Relaxed structures: Pa-3 SrN2O6(110) on P-4m2 CdZnTe2(100) [zincblende (110)]

1 cell of SrN2O6(110) on 3 of CdZnTe2(100), with [001] along [011]; the film is strained by +1.7% and −0.1% in the plane and −0.7% along its normal. The learned potential PET-MAD placed the film on the substrate, for up to three pairs of terminations. DFT then relaxed up to 6 Å on each side of the interface, with the rest of the substrate held and the rest of the film rigid, and the same atoms of each slab alone.

The interface (15 Cd, 28 N, 84 O, 14 Sr, 30 Te and 15 Zn atoms), relaxed in r2SCAN+rVV10:
186
Lattice="4.4305 6.3806 0 -8.861 6.3806 0 0 0 56" pbc="T T F"
Te -2.219 4.465 7.344
Te 2.211 4.465 7.344
Te -2.219 10.846 7.344
Cd -4.434 5.92 8.063
Cd -0.004 5.92 8.063
Cd -4.434 12.3 8.063
Zn -2.218 3.23 9.649
Zn 2.213 3.23 9.649
Zn -2.218 9.61 9.649
Te -0.003 1.747 9.709
Te -4.434 8.128 9.709
Te -0.003 8.128 9.709
Cd 0 0 11.913
Te -2.215 4.653 11.913
Te 2.215 4.653 11.913
Cd -4.43 6.381 11.913
Cd 0 6.381 11.913
Te -2.215 11.034 11.913
Te 0 1.727 14.128
Zn -2.215 3.19 14.128
Zn 2.215 3.19 14.128
Te -4.431 8.108 14.128
Te 0 8.108 14.128
Zn -2.215 9.571 14.128
Cd 0 0 16.343
Te -2.215 4.653 16.343
Te 2.215 4.653 16.343
Cd -4.43 6.381 16.343
Cd 0 6.381 16.343
Te -2.215 11.034 16.343
Te 0 1.727 18.558
Zn -2.215 3.19 18.558
Zn 2.215 3.19 18.558
Te -4.431 8.108 18.558
Te 0 8.108 18.558
Zn -2.215 9.571 18.558
Cd 0 0 20.774
Te -2.215 4.653 20.774
Te 2.215 4.653 20.774
Cd -4.43 6.381 20.774
Cd 0 6.381 20.774
Te -2.215 11.034 20.774
Zn -6.62 9.541 22.945
Zn -2.182 3.18 22.98
Te -4.422 8.063 23.013
Te 0.019 8.109 22.994
Zn -2.223 9.552 22.951
Te 0.025 1.691 23.054
Te 2.284 4.706 25.118
Te -2.227 11.011 25.147
Te -2.175 4.71 25.152
Cd 0.049 6.417 25.241
Cd -4.444 6.363 25.28
Cd -8.801 6.455 25.407
Zn -6.499 9.178 26.847
Zn -2.209 9.149 27.004
Zn -2.222 3.089 27.189
Te 0.114 7.96 27.546
Te 0.059 1.825 27.649
Te -4.434 7.882 27.618
O -1.913 10.395 28.712
O -3.929 11.245 28.761
O -2.627 4.119 29.202
N -2.802 11.119 29.256
O -0.676 4.757 29.968
O -1.936 7.697 29.994
N -1.84 4.451 30.154
O -6.916 5.321 30.318
Sr 4.121 6.582 30.613
Sr -0.299 9.726 30.668
O 1.784 7.884 30.784
O -3.846 7.26 30.916
N -2.801 7.926 30.851
O -2.34 4.429 31.328
N 1.17 6.992 31.422
O 1.705 5.867 31.597
O -2.607 8.871 31.694
O 0.024 2.551 31.765
O -7.014 7.756 31.755
O 0.039 7.224 31.885
O -4.779 10.668 31.97
N 1.202 2.364 32.174
O -5.088 5.482 32.341
O 1.71 3.152 32.992
Sr -0.384 4.829 33.137
N -4.678 11.197 33.095
Sr -4.719 8.011 33.199
O -4.634 12.457 33.196
O -4.889 3.559 33.308
N -4.912 4.817 33.378
O -2.383 6.556 33.495
O -4.616 10.505 34.13
N -1.815 7.37 34.265
O -2.374 3.526 34.409
O -4.758 5.385 34.478
O -0.638 2.246 34.574
O -0.621 7.193 34.59
O -2.45 8.35 34.712
O 1.789 5.474 34.811
O -6.819 7.272 34.823
N -1.809 2.529 34.912
O -2.41 1.817 35.759
O 0.078 4.734 35.931
N 1.237 5.229 35.908
Sr 4.15 6.383 35.904
N -6.222 7.53 35.901
O -5.061 8.02 35.878
Sr -0.278 9.57 35.902
O -2.571 10.943 36.049
N -3.185 10.233 36.89
O -2.514 4.62 36.957
O 1.837 5.488 36.984
O -6.787 7.294 37.001
O -4.414 10.357 37.085
O -4.455 5.451 37.319
O -0.334 7.384 37.434
O -2.565 9.375 37.548
O -0.23 2.276 37.587
N -3.229 5.433 37.573
O -2.7 6.208 38.408
N -0.441 1.641 38.644
Sr -0.279 4.787 38.6
O 3.553 6.854 38.596
N -0.117 7.901 38.561
Sr -4.71 7.971 38.601
O 0.309 9.073 38.602
O 2.138 3.361 38.782
N 2.671 4.135 39.618
O -6.872 6.568 39.65
O -0.32 7.288 39.637
O -0.213 2.187 39.75
O -4.965 10.505 39.879
O -5.01 5.599 40.109
O -2.389 4.081 40.217
O 1.964 4.95 40.24
O -2.638 8.657 40.198
N -6.239 5.719 40.305
O -6.84 5.008 41.153
N -1.792 4.34 41.295
O -0.63 4.83 41.272
Sr 4.152 6.38 41.296
O -4.353 7.924 41.325
N -3.193 8.419 41.301
Sr -0.28 9.573 41.298
O 1.859 7.753 41.443
N 1.246 7.043 42.284
O -2.356 4.104 42.394
O -2.593 8.679 42.378
O -7.022 7.674 42.531
O 0.086 7.348 42.625
O -0.043 2.344 42.738
O 1.798 6.038 42.756
O -4.688 10.533 42.841
N 1.169 2.237 43.003
O -4.78 5.544 42.971
O 1.722 3.079 43.742
O -4.853 3.608 43.949
N -4.573 11.118 43.933
N -4.786 4.87 44.008
Sr -4.778 8.004 44.043
O -4.477 12.363 43.973
Sr -0.224 4.819 44.094
O -2.272 6.551 44.287
N -1.775 7.396 45.049
O -4.557 10.456 45
O -4.722 5.425 45.127
O -2.428 8.407 45.395
O -0.602 7.246 45.481
O -6.873 7.297 45.545
O -0.713 2.277 45.603
O -2.309 3.744 45.589
O 1.877 5.596 45.593
N -1.795 2.693 46.056
Sr -0.337 9.62 46.53
Sr 4.258 6.233 46.635
O 0.244 4.718 46.707
N 1.364 5.245 46.715
N -6.342 7.613 46.67
O -5.151 7.975 46.684
O -2.404 11.065 46.91
O -2.389 2.066 46.963
O -7.032 7.537 47.693
O 2.005 5.446 47.751
N -2.725 10.556 48.038
O -1.927 9.747 48.558
O -3.787 10.881 48.557

The strained slab of Pa-3 SrN2O6(110) alone (28 N, 84 O and 14 Sr atoms), relaxed in r2SCAN+rVV10:
126
Lattice="4.4305 6.3806 0 -8.861 6.3806 0 0 0 33.6" pbc="T T F"
O -5.605 5.036 6.898
O -7.42 6.24 6.919
N -6.657 5.389 7.427
O -2.591 4.319 7.752
O -2.276 8.331 7.824
O 1.874 7.631 8.596
O -2.572 11.252 8.55
N -1.909 4.439 8.781
O -0.772 4.936 8.766
O -4.123 7.772 8.837
N -2.975 8.249 8.847
Sr 4.247 6.391 8.918
Sr -0.349 9.76 8.851
N 1.268 6.952 9.463
O -2.397 4.04 9.897
O 1.789 5.881 9.883
O 0.178 7.34 9.914
O 0.105 2.386 9.966
O -6.934 7.589 10.032
O -2.493 8.677 9.951
O -4.693 10.551 10.295
N 1.279 2.221 10.393
O -4.858 5.504 10.487
O 1.781 3.053 11.168
Sr -0.287 4.768 11.376
Sr -4.604 7.953 11.425
N -4.616 11.098 11.418
O -4.903 3.592 11.501
O -4.552 12.357 11.489
N -4.815 4.842 11.551
O -2.264 6.484 11.744
N -1.702 7.328 12.481
O -4.598 10.422 12.459
O -4.689 5.419 12.649
O -2.322 3.534 12.677
O -0.597 2.224 12.793
O -0.489 7.21 12.754
O -2.36 8.293 12.939
O 1.844 5.449 13.05
O -6.771 7.266 13.062
N -1.761 2.523 13.15
O -2.362 1.812 13.998
N 1.285 5.223 14.146
Sr 4.198 6.377 14.143
N -6.175 7.525 14.14
O -5.013 8.014 14.117
Sr -0.231 9.564 14.141
O 0.125 4.728 14.17
O -2.524 10.937 14.288
N -3.137 10.228 15.129
O -2.466 4.614 15.196
O 1.885 5.483 15.223
O -6.739 7.289 15.239
O -4.367 10.352 15.324
O -4.407 5.446 15.557
O -0.287 7.379 15.673
O -0.183 2.27 15.825
N -3.182 5.427 15.812
O -2.517 9.37 15.787
O -2.652 6.202 16.647
Sr -0.231 4.781 16.838
O 3.601 6.848 16.835
N -0.069 7.895 16.799
Sr -4.663 7.966 16.84
O 0.357 9.067 16.84
N -0.394 1.635 16.883
O 2.186 3.356 17.021
N 2.719 4.129 17.856
O -6.824 6.562 17.889
O -0.272 7.282 17.876
O -0.165 2.181 17.989
O -4.917 10.499 18.118
O -4.962 5.594 18.347
O -2.59 8.652 18.437
O -2.341 4.076 18.456
O 2.011 4.945 18.479
N -6.191 5.713 18.544
O -6.793 5.002 19.392
N -1.744 4.335 19.534
O -0.583 4.824 19.511
Sr 4.2 6.374 19.535
N -3.146 8.413 19.54
Sr -0.233 9.568 19.537
O -4.305 7.918 19.564
O 1.907 7.747 19.682
N 1.293 7.037 20.522
O -2.308 4.098 20.633
O -2.546 8.673 20.617
O -6.974 7.668 20.77
O 0.133 7.342 20.864
O 0.004 2.338 20.977
O 1.845 6.032 20.995
O -4.641 10.527 21.079
N 1.216 2.231 21.242
O -4.732 5.538 21.21
O 1.769 3.073 21.98
O -4.806 3.603 22.188
N -4.739 4.864 22.247
N -4.526 11.112 22.172
O -4.43 12.357 22.212
Sr -0.176 4.813 22.333
Sr -4.73 7.998 22.282
O -2.224 6.545 22.526
O -4.509 10.451 23.239
N -1.727 7.39 23.287
O -4.674 5.42 23.366
O -2.38 8.402 23.634
O -0.554 7.241 23.72
O -0.666 2.271 23.842
O -2.262 3.738 23.828
O 1.924 5.59 23.832
O -6.825 7.292 23.784
N -1.747 2.687 24.295
Sr -0.29 9.614 24.769
O 0.291 4.712 24.946
Sr 4.306 6.227 24.873
N -6.294 7.607 24.909
O -5.103 7.969 24.923
N 1.411 5.239 24.953
O -2.356 11.059 25.148
O -2.341 2.061 25.202
O -6.984 7.531 25.932
O 2.053 5.441 25.989
N -2.677 10.55 26.277
O -1.879 9.741 26.797
O -3.739 10.876 26.796
